Relaxed surfaces of Tc5Si3 (P63/mcm)

Miller indices refer to the conventional cell with roughly a = 7.2 Å, c = 5.0 Å. A slab's termination, or an adsorbate's site, needn't be the most stable one. Unless it was free, the lattice is the bulk crystal's, which may come from another functional.

A (0001) slab (18 Si and 30 Tc atoms), relaxed in r2SCAN:
48
Lattice="7.065 0 0 -3.5325 6.1185 0 0 0 29.3123" pbc="T T F"
Tc 0 4.079 7.399
Si 2.811 0.077 8.261
Si 5.593 2.396 8.261
Si 2.194 3.646 8.261
Tc 0.759 1.385 8.779
Tc -2.712 4.769 8.779
Tc 1.953 6.083 8.779
Tc 3.533 2.039 9.456
Tc 0 4.079 9.647
Si 4.266 0.012 10.964
Tc -0.85 1.49 11.009
Si 1.41 2.418 10.964
Si 4.921 3.688 10.964
Tc 2.667 4.637 11.009
Tc -1.817 6.11 11.009
Tc 3.533 2.039 12.056
Tc 0 4.079 12.164
Si 2.793 0.008 13.431
Tc 5.365 0.002 13.418
Tc 0.852 1.471 13.418
Si 5.662 2.414 13.431
Si 2.143 3.696 13.431
Tc 4.381 4.645 13.418
Tc 3.533 2.039 14.633
Tc 0 4.079 14.68
Tc -0.848 1.474 15.894
Si 1.389 2.422 15.881
Si -2.129 3.704 15.881
Tc 2.681 4.647 15.894
Tc -1.832 6.116 15.894
Si 0.74 6.111 15.881
Tc 3.533 2.039 17.148
Tc 0 4.079 17.256
Tc 5.35 0.009 18.303
Tc 0.865 1.481 18.303
Si -1.389 2.43 18.348
Si 2.122 3.701 18.348
Tc 4.383 4.628 18.303
Si -0.733 6.106 18.348
Tc 3.533 2.039 19.665
Tc 0 4.079 19.856
Tc 1.579 0.035 20.533
Tc 6.245 1.35 20.533
Tc 2.774 4.733 20.533
Si 1.339 2.472 21.051
Si -2.061 3.723 21.051
Si 0.722 6.042 21.051
Tc 3.533 2.039 21.913

A (0001) slab (18 Si and 30 Tc atoms), relaxed in r2SCAN with the first 16 atoms held:
48
Lattice="7.065 0 0 -3.5325 6.1185 0 0 0 28.0729" pbc="T T F"
Tc 3.533 2.039 12.177
Tc 0 4.079 12.177
Si 2.781 0 13.417
Tc 5.372 0 13.417
Tc 0.847 1.466 13.417
Si -1.39 2.408 13.417
Si 2.142 3.71 13.417
Tc -2.686 4.652 13.417
Tc 3.533 2.039 14.656
Tc 0 4.079 14.656
Tc 1.693 0 15.896
Si 4.284 0 15.896
Tc -0.847 1.466 15.896
Si 1.39 2.408 15.896
Si -2.142 3.71 15.896
Tc 2.686 4.652 15.896
Tc 3.533 2.039 7.318
Tc 0 4.079 7.318
Si 2.724 0 8.206
Si -1.362 2.359 8.206
Si 2.17 3.759 8.206
Tc 5.497 0 8.733
Tc 0.784 1.358 8.733
Tc -2.748 4.76 8.733
Tc 3.533 2.039 9.637
Tc 0 4.079 9.637
Tc 1.704 0 11.009
Si 4.266 0 10.957
Tc -0.852 1.476 11.009
Si 1.4 2.424 10.957
Si -2.133 3.694 10.957
Tc 2.68 4.643 11.009
Tc 3.533 2.039 17.225
Tc 0 4.079 17.225
Si 2.804 0 18.326
Tc 5.348 0 18.306
Tc 0.859 1.487 18.306
Si -1.402 2.428 18.326
Si 2.13 3.69 18.326
Tc -2.674 4.631 18.306
Tc 3.533 2.039 19.784
Tc 0 4.079 19.784
Tc 1.663 0 20.499
Tc -0.832 1.44 20.499
Tc 2.701 4.678 20.499
Si 4.263 0 20.767
Si 1.401 2.426 20.767
Si -2.132 3.692 20.767

A (10-12) slab (30 Si and 50 Tc atoms), relaxed in r2SCAN:
80
Lattice="7.065 0 0 0 13.203 0 0 0 25.438" pbc="T T F"
Si 1.376 0.807 7.373
Si 2.156 7.408 7.373
Tc 6.972 2.689 7.714
Tc 3.625 9.291 7.714
Si 6.42 5.034 7.83
Si 4.177 11.636 7.83
Tc 4.31 6.38 8.186
Tc 6.288 12.982 8.186
Tc 3.675 0.773 8.357
Tc 1.777 5.236 8.413
Tc 6.923 7.375 8.357
Tc 1.756 11.838 8.413
Si 2.18 2.828 8.639
Si 1.352 9.43 8.639
Tc 4.364 4.009 8.877
Tc 6.234 10.61 8.877
Si 5.63 1.821 9.511
Si 4.967 8.423 9.511
Tc 0.856 0.928 9.963
Tc 0.038 3.75 9.98
Tc 2.677 7.529 9.963
Tc 3.494 10.352 9.98
Si 0.71 6.152 10.422
Si 2.823 12.754 10.422
Tc 5.233 6.185 10.549
Tc 5.365 12.787 10.549
Tc 3.49 1.901 10.681
Tc 0.043 8.503 10.681
Tc 2.668 4.817 11.049
Tc 0.864 11.418 11.049
Si 4.937 3.899 11.339
Si 5.661 10.501 11.339
Si 1.395 2.718 11.819
Si 2.137 9.319 11.819
Tc 6.2 1.811 12.138
Tc 4.397 8.413 12.138
Tc 0.002 4.711 12.351
Tc 3.531 11.313 12.351
Tc 1.694 0.465 12.719
Si 4.223 0.465 12.719
Tc 1.839 7.067 12.719
Si 6.374 7.067 12.719
Tc 3.531 2.821 13.087
Tc 0.002 9.422 13.087
Tc 4.397 5.721 13.3
Tc 6.2 12.323 13.3
Si 2.137 4.815 13.619
Si 1.395 11.416 13.619
Si 5.661 3.633 14.098
Si 4.937 10.235 14.098
Tc 0.864 2.715 14.389
Tc 2.668 9.317 14.389
Tc 0.043 5.631 14.757
Tc 3.49 12.232 14.757
Tc 5.365 1.347 14.889
Tc 5.233 7.948 14.889
Si 2.823 1.38 15.016
Si 0.71 7.981 15.016
Tc 0.856 0.003 15.475
Tc 3.494 3.782 15.458
Tc 2.677 6.605 15.475
Tc 0.038 10.384 15.458
Si 4.967 5.711 15.927
Si 5.63 12.312 15.927
Tc 6.234 3.523 16.561
Tc 4.364 10.125 16.561
Si 1.352 4.704 16.799
Si 2.18 11.305 16.799
Tc 1.756 2.296 17.025
Tc 1.777 8.898 17.025
Tc 3.675 0.157 17.081
Tc 6.923 6.759 17.081
Tc 6.288 1.152 17.252
Tc 4.31 7.753 17.252
Si 4.177 2.498 17.608
Si 6.42 9.1 17.608
Tc 3.625 4.843 17.724
Tc 6.972 11.445 17.724
Si 1.376 0.124 18.065
Si 2.156 6.725 18.065

A (10-10) slab (12 Si and 20 Tc atoms), relaxed in r2SCAN:
32
Lattice="4.9574 0 0 0 7.065 0 0 0 25.3752" pbc="T T F"
Si 3.718 1.366 7.282
Si 1.239 5.699 7.282
Tc 0 3.533 7.608
Tc 2.479 3.533 7.608
Tc 1.239 0.84 8.203
Tc 3.718 6.225 8.203
Si 1.239 2.831 9.627
Si 3.718 4.234 9.627
Tc 3.718 1.706 9.655
Tc 1.239 5.359 9.655
Tc 1.239 0.852 11.038
Tc 3.718 6.213 11.038
Tc 0 3.533 11.687
Tc 2.479 3.533 11.687
Si 3.718 1.384 12.045
Si 1.239 5.681 12.045
Si 1.239 2.148 13.331
Si 3.718 4.917 13.331
Tc 0 0 13.688
Tc 2.479 0 13.688
Tc 3.718 2.681 14.337
Tc 1.239 4.384 14.337
Si 3.718 0.702 15.748
Tc 1.239 1.826 15.721
Tc 3.718 5.239 15.721
Si 1.239 6.363 15.748
Tc 3.718 2.692 17.172
Tc 1.239 4.373 17.172
Tc 0 0 17.767
Tc 2.479 0 17.767
Si 1.239 2.166 18.094
Si 3.718 4.899 18.094

A (10-11) slab (18 Si and 30 Tc atoms), relaxed in r2SCAN:
48
Lattice="7.065 0 0 3.5325 7.8748 0 0 0 25.9156" pbc="T T F"
Si 4.948 3.505 7.738
Si 6.523 6.919 7.82
Tc 3.546 1.429 7.859
Tc 0.749 0.27 7.961
Tc 6.99 4.608 8.338
Si 1.409 2.709 8.406
Tc 8.908 7.356 8.434
Tc 4.439 6.112 9.173
Tc 6.225 1.988 9.257
Si 9.211 5.157 9.467
Tc 3.515 3.1 9.675
Si 4.24 0.805 10.148
Tc 1.663 0.874 10.184
Tc 7.093 6.213 10.324
Si 5.677 4.208 10.441
Tc 7.929 3.483 11.033
Tc 9.747 7.535 11.079
Tc 3.515 4.702 11.628
Si 4.946 6.776 11.594
Tc 5.383 2.336 11.997
Si 2.803 2.369 12.042
Tc 7.055 7.839 12.309
Si 8.463 5.768 12.379
Tc 0.843 1.223 12.964
Tc 6.223 5.019 12.951
Si 5.667 0.474 13.537
Tc 3.543 6.277 13.607
Si 4.262 3.873 13.874
Tc 8.747 3.905 13.918
Tc 3.55 1.54 14.288
Si 5.652 7.341 14.321
Tc 7.916 6.582 14.836
Tc 6.201 2.759 14.883
Si 1.388 2.034 15.475
Tc 7.037 0.029 15.591
Tc 5.402 5.367 15.732
Si 2.825 5.437 15.767
Tc 3.55 3.142 16.241
Si 4.919 1.085 16.449
Tc 2.626 0.13 16.742
Tc 7.905 4.254 16.659
Si 5.656 3.533 17.51
Tc 8.755 6.76 17.482
Tc 7.14 1.633 17.578
Tc 6.316 5.972 17.954
Tc 3.519 4.813 18.057
Si 4.075 7.197 18.095
Si 2.117 2.737 18.178

A (11-22) slab (36 Si and 60 Tc atoms), relaxed in r2SCAN:
96
Lattice="8.6308 0 0 0 12.237 0 0 0 25.7508" pbc="T T F"
Si 0.023 0 7.273
Si 8.049 3.69 7.51
Si 8.049 8.547 7.51
Si 2.44 0 7.611
Tc 1.237 2.104 7.646
Tc 1.237 10.133 7.646
Si 3.164 3.714 7.699
Si 3.164 8.523 7.699
Tc 4.372 1.503 7.825
Tc 5.595 3.927 7.76
Tc 5.595 8.31 7.76
Tc 4.372 10.734 7.825
Tc 8.145 6.118 8.135
Tc 3.472 6.118 8.37
Tc 7.167 1.472 8.477
Tc 7.167 10.765 8.477
Si 5.837 6.118 8.927
Tc 1.568 4.569 9.358
Tc 1.568 7.668 9.358
Tc 2.903 1.92 9.646
Tc 2.903 10.317 9.646
Tc 0.802 0 9.774
Si 5.422 2.477 9.791
Tc 7.178 4.142 9.782
Tc 7.178 8.095 9.782
Si 5.422 9.76 9.791
Tc 5.146 0 9.946
Si 0.399 2.407 9.946
Si 0.399 9.83 9.946
Tc 4.37 4.679 10.409
Tc 4.37 7.558 10.409
Si 8.597 6.118 10.516
Si 2.987 0 11.286
Tc 7.266 1.46 11.339
Tc 7.266 10.777 11.339
Si 2.474 3.684 11.595
Si 2.474 8.553 11.595
Tc 2.239 6.118 11.836
Tc 4.266 2.061 11.855
Tc 0.014 4.057 11.853
Tc 6.423 6.118 11.924
Tc 0.014 8.18 11.853
Tc 4.266 10.176 11.855
Si 6.188 3.711 12.082
Si 6.188 8.526 12.082
Tc 1.399 1.468 12.376
Tc 1.399 10.769 12.376
Si 5.643 0 12.477
Si 0.096 6.118 13.273
Tc 4.34 4.651 13.375
Tc 4.34 7.586 13.375
Si 8.182 2.408 13.669
Si 8.182 9.829 13.669
Tc 7.947 0 13.827
Tc 3.5 0 13.915
Tc 5.725 2.061 13.898
Tc 1.474 4.057 13.896
Tc 1.474 8.18 13.896
Tc 5.725 10.176 13.898
Si 3.265 2.434 14.156
Si 3.265 9.803 14.156
Tc 7.104 4.659 14.412
Tc 7.104 7.578 14.412
Si 2.752 6.118 14.465
Si 5.773 0 15.234
Tc 1.369 1.44 15.341
Tc 1.369 10.797 15.341
Si 5.34 3.712 15.805
Tc 0.594 6.118 15.804
Si 5.34 8.525 15.805
Tc 7.192 1.977 15.969
Si 0.317 3.642 15.96
Tc 4.937 6.118 15.977
Si 0.317 8.595 15.96
Tc 7.192 10.26 15.969
Tc 2.836 4.199 16.105
Tc 2.836 8.038 16.105
Tc 4.171 1.55 16.393
Tc 4.171 10.687 16.393
Si 8.533 0 16.824
Tc 7.202 4.647 17.274
Tc 7.202 7.59 17.274
Tc 2.267 0 17.381
Tc 6.225 0 17.616
Tc 1.368 4.615 17.926
Tc 1.368 7.622 17.926
Tc 0.144 2.191 17.991
Tc 0.144 10.046 17.991
Si 2.575 2.405 18.052
Tc 4.502 4.014 18.105
Si 3.3 6.118 18.14
Tc 4.502 8.223 18.105
Si 2.575 9.832 18.052
Si 6.321 2.429 18.241
Si 6.321 9.808 18.241
Si 5.716 6.118 18.477
